Relaxed crystal structures

YSeI (Pmmn), relaxed in rev-vdW-DF2:
{"group": "Pmmn", "origin": 2, "cell": {"a": 4.211, "b": 5.642, "c": 8.775}, "sites": [["Y", "2a", 0.25, 0.25, 0.1267], ["Se", "2b", 0.25, 0.75, 0.0945], ["I", "2b", 0.25, 0.75, 0.6252]]}

ScSI (Pmmn), relaxed in rev-vdW-DF2:
{"group": "Pmmn", "origin": 2, "cell": {"a": 3.89, "b": 5.07, "c": 8.883}, "sites": [["Sc", "2a", 0.25, 0.25, 0.1113], ["S", "2b", 0.25, 0.75, 0.0791], ["I", "2b", 0.25, 0.75, 0.6498]]}
